Relaxed structures: Fm-3m MgO(100) on P63/mmc MgMoN2(10-12)

4 cells of MgO(100) on 1 of MgMoN2(10-12), with [011] along [1-210]; the film is strained by −1.6% and −1.8% in the plane and +1.2% along its normal. The learned potential PET-MAD placed the film on the substrate, for up to three pairs of terminations. DFT then relaxed up to 6 Å on each side of the interface, with the rest of the substrate held and the rest of the film rigid, and the same atoms of each slab alone.

The interface (56 Mg, 20 Mo, 40 N and 36 O atoms), relaxed in r2SCAN+rVV10:
152
Lattice="2.9063 0 0 0 11.6483 0 0 0 56" pbc="T T F"
N 1.452 8.853 7.404
N 0 0.19 8.383
Mo 1.456 10.308 8.395
Mg 2.906 7.703 8.469
Mg 1.454 1.771 8.555
N 0.001 3.385 8.747
Mo 1.46 4.795 9.168
N 0 9.605 9.72
N 1.455 6.783 9.874
Mo 0.002 11.52 10.614
N 1.455 1.378 10.745
Mg 0.003 2.894 10.911
Mg 1.454 8.72 10.929
N 1.455 4.501 11.099
Mo 0.002 6.049 11.272
N 1.453 10.711 11.896
N 0.001 7.923 12.252
Mo 1.453 0.941 12.812
N 0 2.469 13.001
Mg 1.453 4.035 13.181
Mg 0 9.859 13.181
N 0 5.6 13.361
Mo 1.453 7.128 13.559
N 0 0.138 14.118
N 1.453 9.018 14.514
Mo 0 2.029 15.073
N 1.453 3.557 15.271
Mg 0 5.122 15.451
Mg 1.453 10.946 15.451
N 1.453 6.688 15.631
Mo 0 8.216 15.829
N 1.453 1.226 16.388
N 0 10.106 16.784
Mo 1.453 3.116 17.342
N 0 4.644 17.541
Mg 0 0.386 17.721
Mg 1.453 6.21 17.721
N 0 7.775 17.901
Mo 1.453 9.303 18.099
N 0 2.314 18.657
N 1.453 11.194 19.054
Mo 0 4.204 19.612
N 1.453 5.732 19.81
Mg 1.453 1.473 19.99
Mg 0 7.298 19.99
N 1.453 8.863 20.171
Mo 0 10.391 20.369
N 1.453 3.401 20.927
N 0 0.633 21.323
Mo 1.453 5.292 21.882
N 0 6.82 22.08
Mg 0 2.561 22.26
Mg 1.453 8.385 22.26
N 0 9.951 22.44
Mo 1.453 11.479 22.638
N 0 4.489 23.197
N 1.453 1.721 23.593
Mo 0 6.38 24.152
N 1.453 7.908 24.35
Mg 1.453 3.649 24.53
Mg 0 9.473 24.53
N 1.453 11.033 24.71
Mo 0 0.902 24.906
N 1.453 5.587 25.461
N 0 2.774 25.856
Mo 1.453 7.488 26.416
N 0 9.03 26.651
Mg 0 4.749 26.768
Mg 1.453 10.592 26.872
N 0 0.458 26.999
Mo 1.453 1.954 27.163
N 0 6.714 27.709
N 1.454 3.834 28.011
Mo 0 8.633 28.631
Mg 1.454 5.956 29
N 1.453 10.076 29.068
Mg 2.906 0.019 29.305
N 1.453 1.655 29.302
Mo 0 3.175 29.358
N 0.001 4.886 29.927
Mg 1.452 10.136 31.484
O 2.905 11.633 31.458
Mg 1.452 1.438 31.582
O 2.905 2.884 31.558
Mg 1.452 4.571 31.701
O 2.905 8.757 31.68
Mg 1.452 7.358 31.835
O 2.904 5.976 32.001
O 1.452 1.478 33.718
Mg 2.905 0.016 33.753
Mg 2.905 2.942 33.797
O 1.452 4.369 33.847
Mg 2.905 8.809 33.847
O 1.452 10.255 33.784
Mg 2.906 5.886 33.938
O 1.452 7.376 33.944
O 2.905 0.053 35.928
Mg 1.452 1.488 35.939
O 2.905 2.932 35.942
Mg 1.452 4.392 35.964
O 2.905 5.858 35.989
Mg 1.452 7.349 35.985
O 2.905 8.81 35.985
Mg 1.452 10.249 35.953
Mg 2.905 0.045 38.083
O 1.452 1.501 38.083
Mg 2.905 2.957 38.083
O 1.452 4.413 38.083
Mg 2.905 5.869 38.083
O 1.452 7.325 38.083
Mg 2.905 8.781 38.083
O 1.452 10.237 38.083
O 2.905 0.045 40.2
Mg 1.452 1.501 40.2
O 2.905 2.957 40.2
Mg 1.452 4.413 40.2
O 2.905 5.869 40.2
Mg 1.452 7.325 40.2
O 2.905 8.781 40.2
Mg 1.452 10.237 40.2
Mg 2.905 0.045 42.317
O 1.452 1.501 42.317
Mg 2.905 2.957 42.317
O 1.452 4.413 42.317
Mg 2.905 5.869 42.317
O 1.452 7.325 42.317
Mg 2.905 8.781 42.317
O 1.452 10.237 42.317
O 2.904 0.045 44.418
Mg 1.451 1.501 44.438
O 2.904 2.957 44.418
Mg 1.451 4.413 44.438
O 2.904 5.869 44.418
Mg 1.451 7.325 44.438
O 2.904 8.781 44.418
Mg 1.451 10.237 44.438
O 1.449 1.5 46.532
O 1.449 4.412 46.532
O 1.449 7.325 46.532
O 1.449 10.237 46.532
Mg 2.903 0.044 46.551
Mg 2.903 2.957 46.551
Mg 2.903 5.869 46.551
Mg 2.903 8.781 46.551
O 2.903 0.045 48.672
Mg 1.449 1.501 48.66
O 2.903 2.957 48.672
Mg 1.449 4.413 48.66
O 2.903 5.869 48.672
Mg 1.449 7.325 48.66
O 2.903 8.781 48.672
Mg 1.449 10.237 48.66

The strained slab of Fm-3m MgO(100) alone (36 Mg and 36 O atoms), relaxed in r2SCAN+rVV10:
72
Lattice="2.9063 0 0 0 11.6483 0 0 0 30.24" pbc="T T F"
O 0.001 0.043 6.612
O 0.001 2.955 6.612
O 0.001 5.867 6.612
O 0.001 8.779 6.612
Mg 1.454 1.499 6.651
Mg 1.454 4.411 6.651
Mg 1.454 7.323 6.651
Mg 1.454 10.235 6.651
Mg 0.001 0.043 8.754
O 1.454 1.499 8.76
Mg 0.001 2.955 8.754
O 1.454 4.411 8.76
Mg 0.001 5.867 8.754
O 1.454 7.323 8.76
Mg 0.001 8.779 8.754
O 1.454 10.235 8.76
O 0.002 0.043 10.88
Mg 1.455 1.499 10.881
O 0.002 2.955 10.88
Mg 1.455 4.411 10.881
O 0.002 5.867 10.88
Mg 1.455 7.323 10.881
O 0.002 8.779 10.88
Mg 1.455 10.235 10.881
Mg 0.002 0.043 13.003
O 1.455 1.499 13.003
Mg 0.002 2.955 13.003
O 1.455 4.411 13.003
Mg 0.002 5.867 13.003
O 1.455 7.323 13.003
Mg 0.002 8.779 13.003
O 1.455 10.235 13.003
O 0.002 0.043 15.12
Mg 1.455 1.499 15.12
O 0.002 2.955 15.12
Mg 1.455 4.411 15.12
O 0.002 5.867 15.12
Mg 1.455 7.323 15.12
O 0.002 8.779 15.12
Mg 1.455 10.235 15.12
Mg 0.002 0.043 17.238
O 1.455 1.499 17.238
Mg 0.002 2.955 17.238
O 1.455 4.411 17.238
Mg 0.002 5.867 17.238
O 1.455 7.323 17.238
Mg 0.002 8.779 17.238
O 1.455 10.235 17.238
O 0 0.043 19.339
O 0 2.955 19.339
O 0 5.867 19.339
O 0 8.779 19.339
Mg 1.453 1.499 19.358
Mg 1.453 4.411 19.358
Mg 1.453 7.323 19.358
Mg 1.453 10.235 19.358
Mg 2.905 0.043 21.471
O 1.452 1.498 21.452
Mg 2.905 2.955 21.471
O 1.452 4.411 21.452
Mg 2.905 5.867 21.471
O 1.452 7.323 21.452
Mg 2.905 8.779 21.471
O 1.452 10.235 21.452
O 2.906 0.043 23.593
Mg 1.452 1.499 23.58
O 2.906 2.955 23.593
Mg 1.452 4.411 23.58
O 2.906 5.867 23.593
Mg 1.452 7.323 23.58
O 2.906 8.779 23.593
Mg 1.452 10.235 23.58
